Relaxed surfaces of Pd3Cu3Al4Zn2 (P-3m1)

Miller indices refer to the conventional cell with roughly a = 4.2 Å, c = 10.4 Å. A slab's termination, or an adsorbate's site, needn't be the most stable one. Unless it was free, the lattice is the bulk crystal's, which may come from another functional.

A (11-20) slab with H added as an adsorbate (16 Al, 12 Cu, 1 H, 12 Pd and 8 Zn atoms), relaxed in RPBE with the first 24 atoms held:
49
Lattice="7.4773 0 0 0 10.6366 0 0 0 20.7555" pbc="T T F"
Cu 4.929 1.803 5.784
Zn 7.385 2.713 5.785
Cu 0 5.318 5.807
Zn 0.092 7.924 5.785
Cu 2.548 8.834 5.784
Al 2.547 0.83 5.898
Pd 2.501 3.546 5.908
Al 5.002 4.427 5.872
Al 2.476 6.209 5.872
Pd 4.976 7.09 5.908
Al 4.931 9.807 5.898
Pd 0 0 6.001
Al 6.149 0.983 7.927
Al 1.207 4.408 7.915
Al 6.27 6.228 7.915
Al 1.328 9.653 7.927
Cu 1.247 1.747 8.023
Zn 3.76 2.618 7.988
Zn 3.718 8.019 7.988
Cu 6.23 8.89 8.023
Cu 3.739 5.318 8.098
Pd 6.192 3.637 8.223
Pd 1.286 7 8.223
Pd 3.739 0 8.35
Pd 0.001 10.622 9.875
Pd 5.047 7.023 10.033
Pd 2.466 3.681 10.065
Cu 5.015 1.75 10.201
Cu 7.473 5.315 10.152
Cu 2.497 8.93 10.248
Al 2.404 1.023 10.346
Zn 0.058 2.615 10.305
Al 4.952 4.436 10.301
Al 2.545 6.274 10.33
Zn 0.006 8.02 10.291
Al 5.085 9.672 10.327
Pd 3.768 0.025 12.242
Al 6.333 0.863 12.331
Pd 6.22 3.635 12.31
Zn 3.735 2.716 12.392
Al 1.262 4.492 12.353
Cu 3.794 5.388 12.374
Al 6.253 6.276 12.388
Pd 1.299 7.119 12.372
Al 1.211 9.866 12.359
Zn 3.877 7.973 12.474
Cu 6.323 8.885 12.466
Cu 1.229 1.857 12.589
H 1.894 3.157 13.453

A (11-20) slab with H added as an adsorbate (16 Al, 12 Cu, 1 H, 12 Pd and 8 Zn atoms), relaxed in RPBE with the first 24 atoms held:
49
Lattice="7.4773 0 0 0 10.6366 0 0 0 20.7555" pbc="T T F"
Cu 4.929 1.803 5.784
Zn 7.385 2.713 5.785
Cu 0 5.318 5.807
Zn 0.092 7.924 5.785
Cu 2.548 8.834 5.784
Al 2.547 0.83 5.898
Pd 2.501 3.546 5.908
Al 5.002 4.427 5.872
Al 2.476 6.209 5.872
Pd 4.976 7.09 5.908
Al 4.931 9.807 5.898
Pd 0 0 6.001
Al 6.149 0.983 7.927
Al 1.207 4.408 7.915
Al 6.27 6.228 7.915
Al 1.328 9.653 7.927
Cu 1.247 1.747 8.023
Zn 3.76 2.618 7.988
Zn 3.718 8.019 7.988
Cu 6.23 8.89 8.023
Cu 3.739 5.318 8.098
Pd 6.192 3.637 8.223
Pd 1.286 7 8.223
Pd 3.739 0 8.35
Pd 0.012 10.615 9.917
Pd 2.44 3.645 9.997
Pd 5.031 7.036 10.08
Cu 4.99 1.797 10.238
Zn 0.051 2.595 10.226
Cu 0.021 5.294 10.186
Zn 7.468 8.009 10.245
Cu 2.464 8.909 10.196
Al 2.425 1.003 10.321
Al 5.056 9.709 10.326
Al 4.94 4.455 10.37
Al 2.555 6.232 10.369
Pd 3.763 0.111 12.267
Al 6.336 0.865 12.344
Pd 6.343 3.526 12.294
Al 1.343 4.459 12.408
Al 6.256 6.234 12.367
Pd 1.232 7.136 12.351
Zn 3.777 8.079 12.374
Cu 6.341 8.903 12.377
Al 1.235 9.858 12.375
Cu 1.247 1.848 12.466
Zn 3.678 2.819 12.455
Cu 3.77 5.448 12.579
H 4.898 6.268 13.538

A (11-20) slab with H added as an adsorbate (16 Al, 12 Cu, 1 H, 12 Pd and 8 Zn atoms), relaxed in RPBE with the first 24 atoms held:
49
Lattice="7.4773 0 0 0 10.6366 0 0 0 20.7555" pbc="T T F"
Cu 4.929 1.803 5.784
Zn 7.385 2.713 5.785
Cu 0 5.318 5.807
Zn 0.092 7.924 5.785
Cu 2.548 8.834 5.784
Al 2.547 0.83 5.898
Pd 2.501 3.546 5.908
Al 5.002 4.427 5.872
Al 2.476 6.209 5.872
Pd 4.976 7.09 5.908
Al 4.931 9.807 5.898
Pd 0 0 6.001
Al 6.149 0.983 7.927
Al 1.207 4.408 7.915
Al 6.27 6.228 7.915
Al 1.328 9.653 7.927
Cu 1.247 1.747 8.023
Zn 3.76 2.618 7.988
Zn 3.718 8.019 7.988
Cu 6.23 8.89 8.023
Cu 3.739 5.318 8.098
Pd 6.192 3.637 8.223
Pd 1.286 7 8.223
Pd 3.739 0 8.35
Pd 0.012 10.619 9.906
Pd 5.032 6.989 10.023
Pd 2.43 3.663 10.072
Cu 4.986 1.742 10.237
Cu 7.476 5.314 10.186
Cu 2.491 8.879 10.235
Al 2.406 0.976 10.315
Zn 0.006 2.592 10.258
Al 4.933 4.405 10.344
Al 2.527 6.237 10.297
Zn 7.476 7.992 10.309
Al 5.083 9.645 10.327
Pd 3.731 0 12.236
Pd 6.205 3.517 12.343
Al 6.287 0.795 12.36
Zn 3.629 2.682 12.449
Al 1.2 4.324 12.356
Al 6.19 6.199 12.38
Pd 1.295 7.046 12.408
Zn 3.888 7.951 12.412
Al 1.2 9.778 12.359
Cu 1.191 1.748 12.474
Cu 3.706 5.312 12.474
Cu 6.315 8.811 12.49
H 2.145 5.639 13.324

A (11-20) slab with CO added as an adsorbate (16 Al, 1 C, 12 Cu, 1 O, 12 Pd and 8 Zn atoms), relaxed in RPBE with the first 24 atoms held:
50
Lattice="7.4773 0 0 0 10.6366 0 0 0 20.7555" pbc="T T F"
Cu 4.929 1.803 5.784
Zn 7.385 2.713 5.785
Cu 0 5.318 5.807
Zn 0.092 7.924 5.785
Cu 2.548 8.834 5.784
Al 2.547 0.83 5.898
Pd 2.501 3.546 5.908
Al 5.002 4.427 5.872
Al 2.476 6.209 5.872
Pd 4.976 7.09 5.908
Al 4.931 9.807 5.898
Pd 0 0 6.001
Al 6.149 0.983 7.927
Al 1.207 4.408 7.915
Al 6.27 6.228 7.915
Al 1.328 9.653 7.927
Cu 1.247 1.747 8.023
Zn 3.76 2.618 7.988
Zn 3.718 8.019 7.988
Cu 6.23 8.89 8.023
Cu 3.739 5.318 8.098
Pd 6.192 3.637 8.223
Pd 1.286 7 8.223
Pd 3.739 0 8.35
Pd 7.461 0.038 9.89
Pd 2.436 3.614 9.997
Pd 5.026 6.946 10.02
Cu 0.001 5.325 10.172
Cu 2.486 8.871 10.237
Al 2.388 0.964 10.32
Cu 4.972 1.73 10.254
Al 2.529 6.207 10.321
Zn 7.442 8.041 10.261
Al 5.064 9.614 10.319
Zn 7.418 2.678 10.397
Al 4.991 4.346 10.418
Pd 3.737 10.61 12.229
Al 6.292 0.756 12.329
Al 1.273 4.382 12.349
Al 6.19 6.214 12.35
Pd 1.214 7.043 12.318
Zn 3.582 2.693 12.426
Cu 3.703 5.323 12.421
Al 1.183 9.763 12.359
Cu 1.194 1.735 12.465
Zn 3.818 7.908 12.48
Cu 6.272 8.801 12.498
Pd 6.204 3.49 12.727
C 6.134 3.462 14.697
O 6.11 3.477 15.849

A (11-20) slab with CO added as an adsorbate (16 Al, 1 C, 12 Cu, 1 O, 12 Pd and 8 Zn atoms), relaxed in RPBE with the first 24 atoms held:
50
Lattice="7.4773 0 0 0 10.6366 0 0 0 20.7555" pbc="T T F"
Cu 4.929 1.803 5.784
Zn 7.385 2.713 5.785
Cu 0 5.318 5.807
Zn 0.092 7.924 5.785
Cu 2.548 8.834 5.784
Al 2.547 0.83 5.898
Pd 2.501 3.546 5.908
Al 5.002 4.427 5.872
Al 2.476 6.209 5.872
Pd 4.976 7.09 5.908
Al 4.931 9.807 5.898
Pd 0 0 6.001
Al 6.149 0.983 7.927
Al 1.207 4.408 7.915
Al 6.27 6.228 7.915
Al 1.328 9.653 7.927
Cu 1.247 1.747 8.023
Zn 3.76 2.618 7.988
Zn 3.718 8.019 7.988
Cu 6.23 8.89 8.023
Cu 3.739 5.318 8.098
Pd 6.192 3.637 8.223
Pd 1.286 7 8.223
Pd 3.739 0 8.35
Pd 7.476 -0.001 9.916
Pd 2.453 3.645 10.043
Pd 5.022 6.989 10.043
Cu -0.001 5.318 10.127
Cu 4.999 1.75 10.219
Zn 0.029 2.614 10.246
Zn 7.446 8.021 10.246
Cu 2.477 8.884 10.218
Al 2.411 0.973 10.319
Al 5.064 9.661 10.318
Al 4.933 4.42 10.388
Al 2.543 6.215 10.388
Pd 6.253 3.511 12.336
Al 1.22 4.425 12.339
Al 6.255 6.209 12.339
Pd 1.22 7.123 12.335
Pd 3.737 10.635 12.251
Al 6.282 0.821 12.36
Cu 1.188 1.799 12.448
Zn 3.648 2.672 12.413
Zn 3.826 7.962 12.411
Cu 6.286 8.834 12.448
Al 1.192 9.813 12.359
Cu 3.738 5.316 12.702
C 3.735 5.32 14.592
O 3.731 5.322 15.744

A (11-20) slab (16 Al, 12 Cu, 12 Pd and 8 Zn atoms), relaxed in RPBE with the first 24 atoms held:
48
Lattice="7.4773 0 0 0 10.6366 0 0 0 20.7555" pbc="T T F"
Cu 4.929 1.803 5.784
Zn 7.385 2.713 5.785
Cu 0 5.318 5.807
Zn 0.092 7.924 5.785
Cu 2.548 8.834 5.784
Al 2.547 0.83 5.898
Pd 2.501 3.546 5.908
Al 5.002 4.427 5.872
Al 2.476 6.209 5.872
Pd 4.976 7.09 5.908
Al 4.931 9.807 5.898
Pd 0 0 6.001
Al 6.149 0.983 7.927
Al 1.207 4.408 7.915
Al 6.27 6.228 7.915
Al 1.328 9.653 7.927
Cu 1.247 1.747 8.023
Zn 3.76 2.618 7.988
Zn 3.718 8.019 7.988
Cu 6.23 8.89 8.023
Cu 3.739 5.318 8.098
Pd 6.192 3.637 8.223
Pd 1.286 7 8.223
Pd 3.739 0 8.35
Pd 0 0.001 9.903
Pd 2.452 3.641 10.03
Pd 5.024 6.993 10.033
Cu 4.985 1.756 10.231
Cu 7.475 5.315 10.162
Cu 2.489 8.89 10.237
Al 2.407 0.988 10.33
Zn 0.017 2.621 10.28
Al 4.955 4.408 10.347
Al 2.527 6.231 10.343
Zn 7.456 8.014 10.271
Al 5.07 9.657 10.332
Pd 3.741 0.009 12.244
Pd 1.25 7.105 12.349
Al 6.289 0.826 12.357
Pd 6.233 3.554 12.363
Al 1.266 4.434 12.38
Cu 3.752 5.324 12.437
Al 6.226 6.223 12.385
Al 1.192 9.817 12.356
Cu 1.185 1.808 12.467
Zn 3.638 2.718 12.474
Zn 3.848 7.927 12.455
Cu 6.297 8.834 12.473
